Relaxed structures from a DFT study of S on N's site at the intrinsic stacking fault on (111) in BN (F-43m)

They can include metastable forms and reference structures, such as a clean host or a free molecule. Learned potentials proposed many of the starting structures, and made any amorphous part.

A guest at one site (B132N131S, charge +1), relaxed in r2SCAN:
264
Lattice="7.6573 -4.4209 0 0 8.8419 0 0 0 22.9619" pbc="T T T"
N 3.829 -2.211 1.548
N 6.382 -2.211 1.549
N 0 0 1.548
N 2.552 0 1.548
N 5.105 0 1.548
N 1.276 2.21 1.548
N 3.828 2.21 1.549
N 6.381 2.21 1.548
N 0 4.421 1.548
N 2.552 4.421 1.548
N 5.105 4.42 1.548
N 1.276 6.632 1.549
B 5.105 -2.948 2.07
B 1.276 -0.737 2.07
B 3.829 -0.737 2.07
B 6.381 -0.737 2.07
B 0 1.473 2.07
B 2.552 1.473 2.07
B 5.105 1.473 2.07
B 1.276 3.684 2.07
B 3.828 3.684 2.07
B 6.381 3.684 2.07
B 0 5.894 2.07
B 2.552 5.894 2.07
N 5.105 -2.948 3.627
N 1.276 -0.737 3.627
N 3.829 -0.737 3.627
N 6.381 -0.737 3.627
N 0 1.473 3.627
N 2.552 1.473 3.627
N 5.105 1.473 3.627
N 1.276 3.684 3.627
N 3.829 3.684 3.627
N 6.381 3.684 3.627
N 0 5.894 3.627
N 2.552 5.894 3.627
B 6.381 -3.684 4.147
B 2.552 -1.474 4.147
B 5.105 -1.474 4.146
B 1.276 0.736 4.147
B 3.829 0.736 4.147
B 6.381 0.736 4.147
B 0 2.947 4.147
B 2.552 2.947 4.147
B 5.105 2.947 4.146
B 1.276 5.157 4.146
B 3.829 5.157 4.147
B 0 7.368 4.147
N 6.381 -3.684 5.707
N 2.552 -1.474 5.707
N 5.105 -1.474 5.707
N 1.276 0.736 5.707
N 3.829 0.736 5.707
N 6.381 0.736 5.707
N 0 2.947 5.707
N 2.553 2.947 5.707
N 5.105 2.947 5.707
N 1.276 5.157 5.707
N 3.829 5.157 5.707
N 0 7.368 5.707
B 3.829 -2.211 6.224
B 6.381 -2.211 6.224
B 0 0 6.224
B 2.553 0 6.224
B 5.105 0 6.224
B 1.276 2.21 6.224
B 3.829 2.21 6.224
B 6.381 2.21 6.224
B 0 4.42 6.224
B 2.553 4.42 6.224
B 5.105 4.421 6.224
B 1.276 6.631 6.224
N 3.829 -2.211 7.788
N 6.381 -2.211 7.788
N 0 -0.001 7.788
N 2.553 -0.001 7.788
N 5.105 0 7.788
N 1.276 2.21 7.788
N 3.829 2.21 7.788
N 6.381 2.21 7.788
N 0 4.42 7.788
N 2.553 4.42 7.788
N 5.105 4.421 7.788
N 1.276 6.63 7.788
B 5.104 -2.947 8.302
B 3.829 -0.738 8.302
B 6.381 -0.737 8.302
B -0.001 1.474 8.301
B 2.553 1.474 8.301
B 5.106 1.474 8.302
B 1.276 3.684 8.302
B 3.829 3.684 8.302
B 6.381 3.683 8.302
B 0 5.893 8.302
B 2.553 5.893 8.302
B 1.276 8.104 8.301
N 5.104 -2.947 9.87
N 7.656 -2.947 9.868
N 3.83 -0.738 9.868
N 6.38 -0.736 9.87
N 2.554 1.474 9.868
N 5.106 1.473 9.87
N 1.276 3.685 9.868
N 3.829 3.684 9.87
N 6.38 3.683 9.868
N 0 5.893 9.87
N 2.553 5.893 9.87
N 1.276 8.103 9.868
B 5.105 -1.474 10.388
B 1.276 0.736 10.38
B 3.832 0.735 10.383
B 6.381 0.736 10.388
B 5.104 2.947 10.388
B 7.655 2.945 10.383
B 0 2.95 10.383
B 2.553 2.95 10.383
B 1.276 5.158 10.388
B 3.829 5.157 10.388
B 6.378 5.156 10.383
B 2.555 7.366 10.383
N 5.105 -1.474 11.974
N 7.655 -1.469 11.965
N 1.276 0.736 11.96
N 3.834 0.735 11.965
N 6.381 0.736 11.974
N 5.105 2.947 11.974
N 7.654 2.943 11.965
N 2.554 2.952 11.965
N 1.276 5.157 11.974
N 3.829 5.157 11.974
N 6.376 5.156 11.965
N 2.556 7.364 11.965
B 7.641 -2.938 12.463
B 3.83 -0.738 12.49
B 6.379 -0.735 12.493
B 2.568 1.482 12.463
B 5.108 1.474 12.493
B 7.656 1.471 12.493
B 1.276 3.686 12.49
B 3.83 3.686 12.493
B 6.379 3.683 12.49
B 2.554 5.891 12.493
B 5.102 5.895 12.493
B 1.276 8.086 12.463
N 7.639 -2.937 14.041
N 2.571 1.484 14.041
N 1.276 8.083 14.041
N 3.832 -0.739 14.08
N 6.382 -0.735 14.081
N 5.106 1.472 14.081
N 7.655 1.473 14.081
N 1.276 3.688 14.08
N 3.828 3.686 14.081
N 6.377 3.681 14.08
N 2.554 5.894 14.081
N 5.103 5.893 14.081
B 1.276 0.736 14.381
B 5.11 -1.477 14.605
B 7.656 -1.458 14.594
B 3.843 0.729 14.594
B 6.381 0.736 14.604
B 5.099 2.944 14.605
B 7.643 2.938 14.594
B 2.553 2.963 14.594
B 6.366 5.15 14.594
B 1.276 5.164 14.605
B 3.829 5.157 14.604
B 2.566 7.359 14.594
N 5.113 -1.479 16.177
N 7.643 -1.433 16.18
S 1.276 0.736 16.171
N 3.872 0.728 16.18
N 6.381 0.736 16.177
N 5.096 2.942 16.177
N 7.629 2.914 16.18
N 2.567 2.988 16.18
N 6.338 5.149 16.18
N 1.276 5.167 16.177
N 3.829 5.157 16.177
N 2.581 7.335 16.18
B 6.373 -2.206 16.711
B 5.136 -0.007 16.706
B 7.648 0.03 16.706
B 3.837 2.215 16.711
B 6.36 2.187 16.706
B 5.074 4.414 16.706
B 2.562 4.451 16.706
B 1.276 6.621 16.711
B 3.85 6.608 16.706
B 2.729 -0.103 16.774
B 1.276 2.415 16.774
B 7.48 4.318 16.774
N 3.837 -2.216 18.27
N 6.382 -2.211 18.267
N 2.581 -0.017 18.297
N 5.113 -0.005 18.27
N 1.276 2.243 18.297
N 3.828 2.21 18.267
N 6.373 2.205 18.27
N 0 4.43 18.27
N 2.553 4.43 18.27
N 5.096 4.416 18.27
N 7.629 4.404 18.297
N 1.276 6.632 18.267
B 7.645 -2.941 18.805
B 3.851 -0.75 18.82
B 6.385 -0.734 18.799
B 2.565 1.48 18.805
B 5.105 1.468 18.799
B 7.653 1.475 18.799
B 1.276 3.71 18.82
B 3.824 3.686 18.799
B 6.358 3.671 18.82
B 2.557 5.896 18.799
B 5.104 5.889 18.799
B 1.276 8.09 18.805
N 7.656 -2.947 20.351
N 3.837 -0.742 20.361
N 6.384 -0.738 20.352
N 2.553 1.474 20.351
N 5.103 1.471 20.352
N 7.656 1.476 20.352
N 1.276 3.693 20.361
N 3.826 3.683 20.352
N 6.373 3.679 20.361
N 2.553 5.897 20.352
N 5.106 5.892 20.352
N 1.276 8.104 20.351
B 2.555 -1.476 20.881
B 5.11 -1.477 20.883
B 1.276 0.736 20.877
B 3.831 0.735 20.881
B 6.381 0.736 20.878
B 5.1 2.944 20.883
B 7.655 2.945 20.881
B 0 2.95 20.881
B 2.553 2.95 20.881
B 1.276 5.163 20.883
B 3.829 5.157 20.878
B 6.378 5.156 20.881
N 6.381 -3.685 22.432
N 2.553 -1.474 22.432
N 5.107 -1.475 22.433
N 1.276 0.736 22.429
N 3.829 0.736 22.432
N 6.381 0.736 22.431
N 0 2.947 22.432
N 2.552 2.947 22.432
N 5.102 2.946 22.433
N 1.276 5.16 22.433
N 3.829 5.157 22.431
N 0 7.368 22.432
B 3.829 -2.211 22.956
B 6.382 -2.211 22.957
B 0 0 22.955
B 2.552 0 22.955
B 5.106 -0.001 22.956
B 1.276 2.21 22.955
B 3.828 2.21 22.957
B 6.38 2.21 22.956
B 0 4.421 22.956
B 2.552 4.421 22.956
B 5.104 4.42 22.956
B 1.276 6.632 22.957

A guest at one site (B132N131S, charge +1), relaxed in r2SCAN:
264
Lattice="7.6573 -4.4209 0 0 8.8419 0 0 0 22.9619" pbc="T T T"
B 6.373 -2.205 0.002
B 3.837 2.216 0.002
B 1.276 6.622 0.002
B 2.73 -0.102 0.065
B 1.276 2.416 0.065
B 7.48 4.319 0.065
N 3.837 -2.215 1.561
N 6.382 -2.211 1.557
N 2.581 -0.016 1.588
N 5.113 -0.004 1.561
N 1.276 2.243 1.588
N 3.828 2.21 1.557
N 6.373 2.206 1.561
N 0 4.431 1.561
N 2.553 4.431 1.561
N 5.096 4.417 1.561
N 7.629 4.405 1.588
N 1.276 6.633 1.557
B 7.645 -2.94 2.096
B 3.851 -0.75 2.111
B 6.385 -0.734 2.089
B 2.565 1.481 2.096
B 5.105 1.469 2.089
B 7.653 1.476 2.089
B 1.276 3.711 2.111
B 3.824 3.687 2.089
B 6.358 3.671 2.111
B 2.557 5.897 2.089
B 5.104 5.89 2.089
B 1.276 8.091 2.096
N 5.106 -2.949 3.642
N 7.656 -2.946 3.642
N 1.276 -0.738 3.642
N 6.384 -0.737 3.642
N 2.553 1.475 3.642
N 5.103 1.472 3.642
N 7.656 1.476 3.642
N 3.826 3.684 3.642
N 2.553 5.897 3.642
N 3.837 -0.741 3.651
N 1.276 3.694 3.651
N 6.373 3.68 3.651
B 2.555 -1.475 4.172
B 5.11 -1.476 4.174
B 1.276 0.737 4.167
B 3.831 0.736 4.172
B 6.381 0.737 4.169
B 5.1 2.945 4.174
B 7.655 2.946 4.172
B 0 2.951 4.172
B 2.552 2.951 4.172
B 1.276 5.164 4.174
B 3.829 5.158 4.169
B 6.378 5.157 4.172
N 6.381 -3.684 5.722
N 2.553 -1.473 5.722
N 5.107 -1.475 5.724
N 1.276 0.737 5.72
N 3.829 0.737 5.722
N 6.381 0.737 5.721
N 0 2.948 5.722
N 2.552 2.948 5.722
N 5.102 2.946 5.724
N 1.276 5.161 5.724
N 3.829 5.158 5.721
N 0 7.369 5.722
B 3.829 -2.211 6.247
B 6.382 -2.211 6.248
B 0 0 6.246
B 2.552 0 6.246
B 5.105 0 6.247
B 1.276 2.211 6.246
B 3.828 2.21 6.248
B 6.38 2.21 6.247
B 0 4.422 6.247
B 2.552 4.422 6.247
B 5.104 4.421 6.247
B 1.276 6.633 6.248
N 3.829 -2.21 7.801
N 6.381 -2.21 7.801
N 0 0 7.8
N 2.552 0 7.8
N 5.105 0 7.801
N 1.276 2.211 7.8
N 3.828 2.211 7.801
N 6.381 2.211 7.801
N 0 4.421 7.801
N 2.552 4.421 7.801
N 5.105 4.421 7.801
N 1.276 6.632 7.801
B 5.105 -2.947 8.323
B 1.276 -0.736 8.323
B 3.829 -0.736 8.322
B 6.381 -0.737 8.323
B 0 1.474 8.323
B 2.552 1.474 8.323
B 5.105 1.474 8.323
B 1.276 3.684 8.322
B 3.828 3.684 8.323
B 6.381 3.684 8.322
B 0 5.895 8.323
B 2.552 5.895 8.323
N 5.105 -2.947 9.879
N 1.276 -0.736 9.88
N 3.829 -0.736 9.879
N 6.381 -0.736 9.879
N 0 1.474 9.88
N 2.552 1.474 9.88
N 5.105 1.474 9.879
N 1.276 3.684 9.879
N 3.829 3.684 9.879
N 6.381 3.684 9.879
N 0 5.895 9.879
N 2.552 5.895 9.879
B 6.381 -3.684 10.403
B 2.552 -1.473 10.403
B 5.105 -1.473 10.403
B 1.276 0.737 10.404
B 3.829 0.737 10.403
B 6.381 0.737 10.403
B 0 2.948 10.403
B 2.552 2.948 10.403
B 5.105 2.948 10.403
B 1.276 5.158 10.403
B 3.829 5.158 10.403
B 0 7.369 10.403
N 6.381 -3.684 11.976
N 2.552 -1.473 11.976
N 5.105 -1.473 11.976
N 1.276 0.737 11.976
N 3.829 0.737 11.976
N 6.381 0.737 11.976
N 0 2.948 11.976
N 2.552 2.948 11.976
N 5.105 2.948 11.976
N 1.276 5.158 11.976
N 3.829 5.158 11.976
N 0 7.368 11.976
B 5.105 -2.947 12.501
B 1.276 -0.737 12.501
B 3.828 -0.736 12.5
B 6.381 -0.736 12.501
B 0 1.474 12.501
B 2.552 1.474 12.501
B 5.105 1.474 12.501
B 1.276 3.684 12.5
B 3.829 3.685 12.501
B 6.381 3.684 12.5
B 0 5.895 12.501
B 2.552 5.895 12.501
N 5.104 -2.947 14.076
N 1.276 -0.737 14.076
N 3.828 -0.736 14.075
N 6.38 -0.736 14.076
N 0 1.474 14.076
N 2.553 1.474 14.076
N 5.105 1.474 14.076
N 1.276 3.684 14.075
N 3.829 3.685 14.076
N 6.381 3.685 14.075
N 0 5.894 14.076
N 2.552 5.894 14.076
B 6.38 -3.684 14.593
B 2.552 -1.474 14.593
B 5.104 -1.473 14.593
B 1.276 0.737 14.592
B 3.829 0.737 14.593
B 6.381 0.737 14.594
B -0.001 2.948 14.593
B 2.553 2.948 14.593
B 5.106 2.948 14.593
B 1.276 5.157 14.593
B 3.829 5.158 14.594
B 0 7.368 14.593
N 6.38 -3.683 16.158
N 5.103 -1.472 16.159
N 7.656 -1.473 16.158
N 1.276 0.737 16.158
N 3.83 0.738 16.158
N 6.381 0.737 16.162
N 2.554 2.948 16.158
N 5.107 2.949 16.159
N 1.276 5.156 16.159
N 3.829 5.158 16.162
N 0 7.367 16.158
N 2.552 7.367 16.158
B 3.828 -2.21 16.673
B 6.377 -2.208 16.668
B 2.554 -0.001 16.668
B 5.105 0.001 16.673
B 1.276 2.213 16.668
B 3.833 2.213 16.668
B 6.382 2.21 16.673
B -0.001 4.421 16.673
B 2.553 4.421 16.673
B 5.105 4.422 16.673
B 7.655 4.42 16.668
B 1.276 6.627 16.668
N 3.828 -2.211 18.247
N 6.374 -2.206 18.235
N 2.555 -0.001 18.237
N 5.105 0.001 18.247
N 7.656 0 18.247
N 1.276 2.214 18.237
N 3.836 2.215 18.235
N 6.382 2.21 18.247
N 2.553 4.421 18.247
N 5.105 4.422 18.247
N 7.654 4.42 18.237
N 1.276 6.623 18.235
B 7.642 -2.938 18.729
B 2.567 1.483 18.729
B 1.276 8.088 18.729
B 5.102 -2.947 18.758
B 3.831 -0.738 18.757
B 6.379 -0.735 18.758
B 5.107 1.474 18.758
B 7.656 1.471 18.758
B 1.276 3.687 18.757
B 3.83 3.686 18.758
B 6.379 3.683 18.757
B 2.553 5.892 18.758
N 7.64 -2.937 20.295
N 3.832 -0.739 20.336
N 6.381 -0.735 20.335
N 2.57 1.484 20.295
N 5.106 1.473 20.335
N 7.656 1.473 20.335
N 1.276 3.689 20.336
N 3.829 3.686 20.335
N 6.377 3.682 20.336
N 2.553 5.894 20.335
N 5.104 5.894 20.335
N 1.276 8.085 20.295
B 1.276 0.737 20.636
B 2.566 -1.482 20.845
B 7.656 -1.457 20.845
B 3.843 0.73 20.845
B 7.643 2.939 20.845
B 2.553 2.964 20.845
B 6.366 5.151 20.845
B 5.11 -1.476 20.856
B 6.381 0.737 20.854
B 5.099 2.945 20.857
B 1.276 5.164 20.856
B 3.829 5.158 20.854
N 5.113 -1.478 22.43
N 7.643 -1.432 22.433
S 1.276 0.737 22.425
N 3.872 0.729 22.433
N 6.381 0.737 22.429
N 5.096 2.943 22.43
N 7.629 2.914 22.433
N 2.567 2.989 22.433
N 1.276 5.168 22.43
N 3.829 5.158 22.429
N 6.338 5.15 22.433
N 2.581 7.335 22.433
B 5.136 -0.007 22.958
B 7.648 0.031 22.958
B 6.36 2.187 22.958
B 5.074 4.414 22.958
B 2.562 4.451 22.958
B 3.85 6.608 22.958

A guest at one site (B132N131S, charge +1), relaxed in r2SCAN:
264
Lattice="7.6573 -4.4209 0 0 8.8419 0 0 0 22.9619" pbc="T T T"
S 0.001 0 1.547
N 3.838 -2.216 1.552
N 6.367 -2.169 1.555
N 2.596 -0.008 1.555
N 5.105 0 1.551
N 3.821 2.205 1.552
N 6.353 2.177 1.555
N 1.291 2.251 1.555
N 0.001 4.43 1.552
N 2.553 4.421 1.551
N 5.063 4.413 1.555
N 1.305 6.598 1.555
B 5.097 -2.943 2.086
B 1.455 -0.84 2.149
B 3.86 -0.744 2.08
B 6.372 -0.707 2.08
B 2.561 1.478 2.086
B 5.084 1.45 2.08
B 0.001 1.679 2.149
B 6.204 3.581 2.149
B 1.286 3.714 2.08
B 3.798 3.677 2.08
B 0.001 5.885 2.086
B 2.574 5.871 2.08
N 5.106 -2.948 3.641
N 3.838 -0.742 3.644
N 6.381 -0.728 3.644
N 2.552 1.473 3.641
N 5.097 1.468 3.644
N 1.277 3.693 3.644
N 3.821 3.679 3.644
N 0.001 5.895 3.641
N 2.561 5.889 3.644
N 1.305 -0.753 3.672
N 0.001 1.506 3.672
N 6.353 3.667 3.671
B 6.369 -3.677 4.18
B 2.576 -1.487 4.194
B 5.11 -1.471 4.173
B 1.289 0.744 4.18
B 3.83 0.732 4.173
B 6.377 0.739 4.173
B 2.549 2.95 4.173
B 5.083 2.934 4.195
B 0.001 2.973 4.195
B 1.281 5.16 4.173
B 3.829 5.152 4.173
B 0.001 7.354 4.18
N 6.381 -3.684 5.726
N 2.561 -1.479 5.735
N 5.108 -1.474 5.726
N 1.278 0.737 5.726
N 3.828 0.734 5.726
N 6.381 0.739 5.726
N 2.55 2.947 5.726
N 5.097 2.942 5.735
N 0.001 2.957 5.735
N 1.278 5.16 5.726
N 3.831 5.155 5.726
N 0.001 7.367 5.726
B 3.834 -2.214 6.257
B 6.382 -2.208 6.255
B 0.001 0 6.251
B 2.556 -0.002 6.255
B 5.106 0 6.253
B 1.277 2.213 6.255
B 3.824 2.207 6.257
B 6.379 2.208 6.255
B 0.001 4.426 6.257
B 2.553 4.421 6.253
B 5.103 4.419 6.255
B 1.28 6.629 6.255
N 3.832 -2.212 7.808
N 6.382 -2.211 7.806
N 0.001 0 7.803
N 2.553 -0.001 7.806
N 5.106 0 7.805
N 1.277 2.21 7.806
N 3.827 2.209 7.808
N 6.381 2.21 7.806
N 0.001 4.423 7.808
N 2.553 4.421 7.805
N 5.105 4.42 7.806
N 1.277 6.631 7.806
B 5.106 -2.948 8.331
B 1.277 -0.737 8.329
B 3.83 -0.738 8.33
B 6.382 -0.736 8.33
B 0.001 1.473 8.329
B 2.552 1.473 8.331
B 5.105 1.473 8.33
B 1.277 3.685 8.33
B 3.829 3.683 8.33
B 6.382 3.684 8.329
B 0.001 5.895 8.331
B 2.554 5.894 8.33
N 5.106 -2.948 9.885
N 1.277 -0.737 9.884
N 3.83 -0.737 9.884
N 6.382 -0.737 9.884
N 0.001 1.473 9.884
N 2.553 1.473 9.885
N 5.105 1.473 9.884
N 1.277 3.684 9.884
N 3.829 3.684 9.884
N 6.382 3.684 9.884
N 0.001 5.895 9.885
N 2.553 5.894 9.884
B 6.382 -3.684 10.411
B 2.553 -1.474 10.41
B 5.106 -1.474 10.411
B 1.277 0.736 10.411
B 3.829 0.736 10.411
B 6.382 0.737 10.411
B 0.001 2.947 10.41
B 2.553 2.947 10.411
B 5.106 2.947 10.41
B 1.277 5.158 10.411
B 3.829 5.157 10.411
B 0.001 7.368 10.411
N 6.382 -3.684 11.98
N 2.553 -1.474 11.98
N 5.106 -1.474 11.98
N 1.277 0.736 11.98
N 3.829 0.737 11.98
N 6.382 0.737 11.98
N 0.001 2.947 11.98
N 2.553 2.947 11.98
N 5.106 2.947 11.98
N 1.277 5.157 11.98
N 3.829 5.157 11.98
N 0.001 7.368 11.98
B 5.106 -2.948 12.507
B 1.277 -0.737 12.507
B 3.829 -0.737 12.507
B 6.382 -0.737 12.507
B 0.001 1.473 12.507
B 2.553 1.473 12.507
B 5.106 1.473 12.507
B 1.277 3.684 12.507
B 3.829 3.684 12.507
B 6.382 3.684 12.507
B 0.001 5.894 12.507
B 2.553 5.894 12.507
N 5.105 -2.948 14.079
N 1.277 -0.737 14.079
N 3.829 -0.737 14.079
N 6.382 -0.737 14.079
N 0.001 1.473 14.079
N 2.553 1.473 14.079
N 5.106 1.473 14.079
N 1.277 3.684 14.079
N 3.829 3.684 14.079
N 6.382 3.684 14.079
N 0.001 5.894 14.079
N 2.553 5.894 14.079
B 6.382 -3.684 14.599
B 2.553 -1.474 14.598
B 5.105 -1.474 14.599
B 1.277 0.737 14.599
B 3.83 0.737 14.599
B 6.382 0.736 14.599
B 0.001 2.947 14.598
B 2.553 2.947 14.599
B 5.106 2.947 14.598
B 1.277 5.157 14.599
B 3.829 5.158 14.599
B 0.001 7.368 14.599
N 6.382 -3.684 16.161
N 2.553 -1.474 16.161
N 5.105 -1.474 16.162
N 1.277 0.737 16.161
N 3.83 0.737 16.162
N 6.382 0.736 16.162
N 0.001 2.947 16.161
N 2.554 2.947 16.162
N 5.106 2.947 16.161
N 1.277 5.157 16.162
N 3.829 5.158 16.162
N 0.001 7.368 16.161
B 3.828 -2.21 16.676
B 6.381 -2.21 16.676
B 0.001 0 16.675
B 2.554 0 16.676
B 5.106 0 16.677
B 1.277 2.211 16.676
B 3.831 2.211 16.676
B 6.382 2.209 16.676
B 0.001 4.419 16.676
B 2.553 4.421 16.677
B 5.105 4.421 16.676
B 1.277 6.63 16.676
N 3.827 -2.21 18.243
N 6.381 -2.21 18.243
N 0.001 0 18.242
N 2.554 0 18.243
N 5.106 0 18.246
N 1.278 2.211 18.243
N 3.832 2.211 18.243
N 6.382 2.209 18.243
N 0.001 4.418 18.243
N 2.553 4.421 18.246
N 5.104 4.421 18.243
N 1.277 6.63 18.243
B 5.101 -2.945 18.752
B 1.279 -0.738 18.752
B 3.829 -0.737 18.757
B 6.381 -0.738 18.757
B 0.001 1.475 18.752
B 2.557 1.476 18.752
B 5.106 1.473 18.757
B 1.277 3.683 18.757
B 3.829 3.684 18.757
B 6.38 3.683 18.752
B 0.001 5.889 18.752
B 2.553 5.894 18.757
N 5.098 -2.943 20.32
N 1.28 -0.739 20.321
N 3.829 -0.736 20.331
N 6.381 -0.738 20.331
N 0.001 1.477 20.321
N 2.56 1.478 20.32
N 5.106 1.473 20.331
N 1.278 3.683 20.331
N 3.829 3.685 20.331
N 6.379 3.682 20.321
N 0.001 5.886 20.32
N 2.552 5.894 20.331
B 6.367 -3.676 20.813
B 2.556 -1.475 20.841
B 5.104 -1.472 20.842
B 1.292 0.745 20.813
B 3.832 0.737 20.842
B 6.381 0.734 20.842
B 0.001 2.95 20.841
B 2.555 2.949 20.842
B 5.103 2.946 20.841
B 1.278 5.155 20.842
B 3.827 5.158 20.842
B 0.001 7.351 20.813
N 6.364 -3.674 22.379
N 2.557 -1.476 22.42
N 5.106 -1.473 22.419
N 1.295 0.747 22.379
N 3.83 0.736 22.419
N 6.381 0.736 22.419
N 2.553 2.948 22.419
N 5.102 2.945 22.42
N 0.001 2.951 22.42
N 1.278 5.157 22.419
N 3.828 5.157 22.419
N 0.001 7.348 22.379
B 0.001 0 22.72
B 3.835 -2.214 22.941
B 6.381 -2.194 22.929
B 2.568 -0.008 22.929
B 5.106 0 22.938
B 1.278 2.227 22.929
B 3.824 2.207 22.941
B 6.368 2.201 22.929
B 0.001 4.427 22.941
B 2.553 4.421 22.938
B 5.091 4.413 22.929
B 1.291 6.622 22.929
